Relaxed point defects in AlTe (P63/mmc)

Each is one defect in a periodic cell, named by the atoms that it adds and removes. Nearby atoms may have rearranged, and its site needn't be the most stable one. Unless it was free, the lattice is the bulk crystal's, which may come from another functional.

One interstitial H atom (Al28HTe28, charge +1), relaxed in r2SCAN+rVV10:
57
Lattice="8.1591 7.066 0 -2.0398 10.599 0 0 0 17.4037" pbc="T T T"
Te -0.064 4.676 1.756
Te 4.141 4.676 1.8
Te 6.129 8.243 1.77
Te 2.051 8.329 1.767
Te -0.001 11.783 1.769
Te 4.091 11.781 1.794
Te 6.131 15.316 1.772
Al 2.023 5.902 2.67
Al -0.001 2.328 3.068
Al 6.154 5.917 3.07
Al -0.034 9.445 3.068
Al 4.122 9.436 3.071
Al 2.025 12.907 3.073
Al 6.095 12.988 3.071
H 1.954 5.924 4.35
Al 0.003 2.325 5.633
Al 6.155 5.919 5.629
Al -0.035 9.446 5.632
Al 4.123 9.434 5.63
Al 2.025 12.908 5.627
Al 6.091 12.987 5.631
Al 2.024 5.902 6.028
Te -0.063 4.675 6.94
Te 4.143 4.677 6.9
Te 6.132 8.243 6.932
Te 2.05 8.33 6.931
Te 0.003 11.781 6.935
Te 4.087 11.778 6.908
Te 6.13 15.316 6.928
Te -0.01 2.353 10.51
Te 2.032 5.887 10.5
Te 6.11 5.886 10.502
Te -0.012 9.422 10.506
Te 4.069 9.42 10.505
Te 2.031 12.954 10.502
Te 6.109 12.953 10.506
Al 0 4.709 11.771
Al 4.081 4.709 11.771
Al 2.037 8.242 11.771
Al 6.116 8.239 11.772
Al 0.002 11.776 11.772
Al 4.078 11.775 11.772
Al 6.118 15.307 11.772
Al 0 4.71 14.334
Al 4.08 4.709 14.334
Al 2.038 8.241 14.334
Al 6.116 8.239 14.333
Al 0.002 11.776 14.332
Al 4.079 11.775 14.333
Al 6.118 15.306 14.333
Te -0.01 2.353 15.594
Te 2.03 5.887 15.606
Te 6.11 5.887 15.602
Te -0.011 9.421 15.599
Te 4.069 9.421 15.599
Te 2.032 12.954 15.601
Te 6.109 12.952 15.601

One interstitial H atom (Al28HTe28, charge -1), relaxed in r2SCAN+rVV10:
57
Lattice="8.1591 7.066 0 -2.0398 10.599 0 0 0 17.4037" pbc="T T T"
Te 0.155 11.839 1.656
Te 4.115 4.751 1.814
Te 6.11 8.254 1.768
Te 4.148 11.812 1.842
Te 6.147 15.293 1.751
Te 0.063 4.592 1.894
Te 1.973 8.316 1.912
Al 2.037 5.924 3.039
Al 6.197 5.925 3.036
Al 4.067 9.421 3.055
Al 2.08 13.001 3.061
Al 6.238 12.954 3.052
Al 0.1 1.919 3.177
Al -0.332 9.72 3.176
H -1.795 10.737 3.707
Al 2.109 5.921 5.599
Al 6.206 5.931 5.59
Al 4.161 9.456 5.611
Al 2.083 12.99 5.631
Al 6.199 13.017 5.612
Al 0.1 2.407 5.661
Al 0.082 9.484 5.665
Te 0.077 4.767 6.912
Te 4.164 4.756 6.884
Te 2.133 8.275 6.896
Te 6.199 8.272 6.898
Te 4.163 11.822 6.872
Te 6.189 15.353 6.913
Te 0.096 11.828 6.978
Te -0.002 2.369 10.514
Te 2.04 5.899 10.5
Te 6.118 5.899 10.509
Te 0.001 9.428 10.515
Te 4.077 9.431 10.504
Te 2.045 12.971 10.513
Te 6.12 12.961 10.507
Al 0.014 4.725 11.784
Al 4.085 4.727 11.782
Al 2.051 8.247 11.783
Al 6.123 8.254 11.781
Al 0.011 11.787 11.779
Al 4.091 11.783 11.781
Al 6.125 15.315 11.781
Al 0.014 4.722 14.348
Al 4.077 4.729 14.344
Al 2.047 8.244 14.347
Al 6.119 8.256 14.342
Al 0.007 11.785 14.34
Al 4.09 11.782 14.341
Al 6.121 15.311 14.342
Te -0.005 2.363 15.609
Te 2.036 5.899 15.633
Te 6.114 5.9 15.609
Te -0.006 9.427 15.605
Te 4.071 9.432 15.62
Te 2.042 12.968 15.603
Te 6.119 12.958 15.618

One interstitial H atom (Al64HTe64, atomic moments summing to 0.5 μB), relaxed in r2SCAN+rVV10:
129
Lattice="16.3183 0 0 8.1591 14.132 0 0 0 17.4037" pbc="T T T"
Te 2.186 1.25 1.656
Te 6.179 1.185 1.832
Te 10.235 1.178 1.812
Te 14.278 1.159 1.78
Te 4.122 4.743 1.834
Te 8.198 4.724 1.815
Te 12.272 4.723 1.827
Te 14.298 8.244 1.829
Te 18.363 8.219 1.819
Te 6.148 8.262 1.814
Te 10.233 8.255 1.825
Te 8.153 11.773 1.78
Te 16.308 11.775 1.821
Te 20.377 11.755 1.803
Te 16.336 4.568 1.949
Te 12.134 11.847 1.943
Al 22.445 12.948 3.036
Al 4.135 2.375 3.072
Al 8.211 2.367 3.085
Al 12.278 2.361 3.076
Al 6.164 5.913 3.086
Al 10.235 5.902 3.091
Al 14.336 5.877 3.091
Al 18.345 5.857 3.086
Al 8.193 9.44 3.079
Al 16.336 9.418 3.089
Al 20.4 9.408 3.076
Al 12.267 9.462 3.089
Al 14.252 12.943 3.083
Al 18.357 12.947 3.074
Al 16.425 1.902 3.18
Al 9.886 13.246 3.175
H 0.323 0.175 3.851
Al 4.123 2.368 5.642
Al 8.203 2.365 5.646
Al 12.273 2.368 5.638
Al 6.162 5.904 5.647
Al 18.396 5.907 5.648
Al 8.196 9.43 5.641
Al 20.422 9.425 5.638
Al 14.32 12.96 5.645
Al 18.382 12.959 5.637
Al 22.486 12.974 5.598
Al 16.378 2.379 5.69
Al 10.232 5.897 5.653
Al 14.302 5.912 5.654
Al 12.276 9.418 5.651
Al 16.347 9.427 5.657
Al 10.253 12.982 5.688
Te 6.161 1.187 6.911
Te 10.24 1.183 6.912
Te 14.315 1.182 6.892
Te 4.121 4.723 6.912
Te 8.194 4.718 6.922
Te 12.271 4.715 6.922
Te 16.349 4.739 6.925
Te 6.152 8.26 6.912
Te 10.228 8.253 6.922
Te 14.31 8.256 6.943
Te 18.39 8.254 6.929
Te 8.187 11.792 6.894
Te 12.284 11.777 6.924
Te 16.351 11.784 6.926
Te 20.441 11.793 6.88
Te 2.1 1.204 6.954
Te 4.082 2.356 10.517
Te 8.163 2.357 10.509
Te 12.241 2.359 10.515
Te 16.322 2.359 10.507
Te 6.122 5.891 10.508
Te 10.203 5.889 10.515
Te 14.281 5.89 10.512
Te 18.358 5.889 10.504
Te 8.164 9.421 10.512
Te 12.243 9.421 10.515
Te 16.318 9.421 10.521
Te 20.397 9.42 10.509
Te 10.205 12.955 10.509
Te 14.28 12.952 10.505
Te 18.358 12.953 10.507
Te 22.439 12.955 10.504
Al 2.039 1.178 11.778
Al 6.126 1.173 11.775
Al 10.2 1.175 11.778
Al 14.281 1.178 11.774
Al 4.079 4.719 11.776
Al 8.16 4.712 11.78
Al 12.243 4.714 11.783
Al 16.32 4.714 11.779
Al 6.12 8.245 11.777
Al 10.203 8.244 11.782
Al 14.279 8.241 11.787
Al 18.359 8.24 11.782
Al 8.16 11.778 11.773
Al 12.243 11.776 11.781
Al 16.318 11.779 11.782
Al 20.397 11.776 11.774
Al 2.037 1.176 14.341
Al 6.129 1.171 14.337
Al 10.199 1.177 14.34
Al 14.281 1.177 14.337
Al 4.076 4.723 14.337
Al 8.159 4.71 14.341
Al 12.243 4.715 14.345
Al 16.319 4.712 14.344
Al 6.119 8.243 14.34
Al 10.205 8.245 14.344
Al 14.275 8.239 14.35
Al 18.359 8.236 14.345
Al 8.161 11.778 14.336
Al 12.24 11.775 14.345
Al 16.315 11.78 14.345
Al 20.395 11.775 14.338
Te 4.088 2.36 15.587
Te 8.162 2.355 15.612
Te 12.241 2.355 15.606
Te 16.318 2.355 15.611
Te 6.121 5.889 15.611
Te 10.199 5.888 15.611
Te 14.285 5.884 15.622
Te 18.355 5.883 15.622
Te 8.161 9.423 15.605
Te 12.24 9.424 15.62
Te 16.32 9.421 15.607
Te 20.399 9.422 15.61
Te 10.199 12.953 15.612
Te 14.276 12.954 15.618
Te 18.359 12.955 15.611
Te 22.437 12.952 15.602
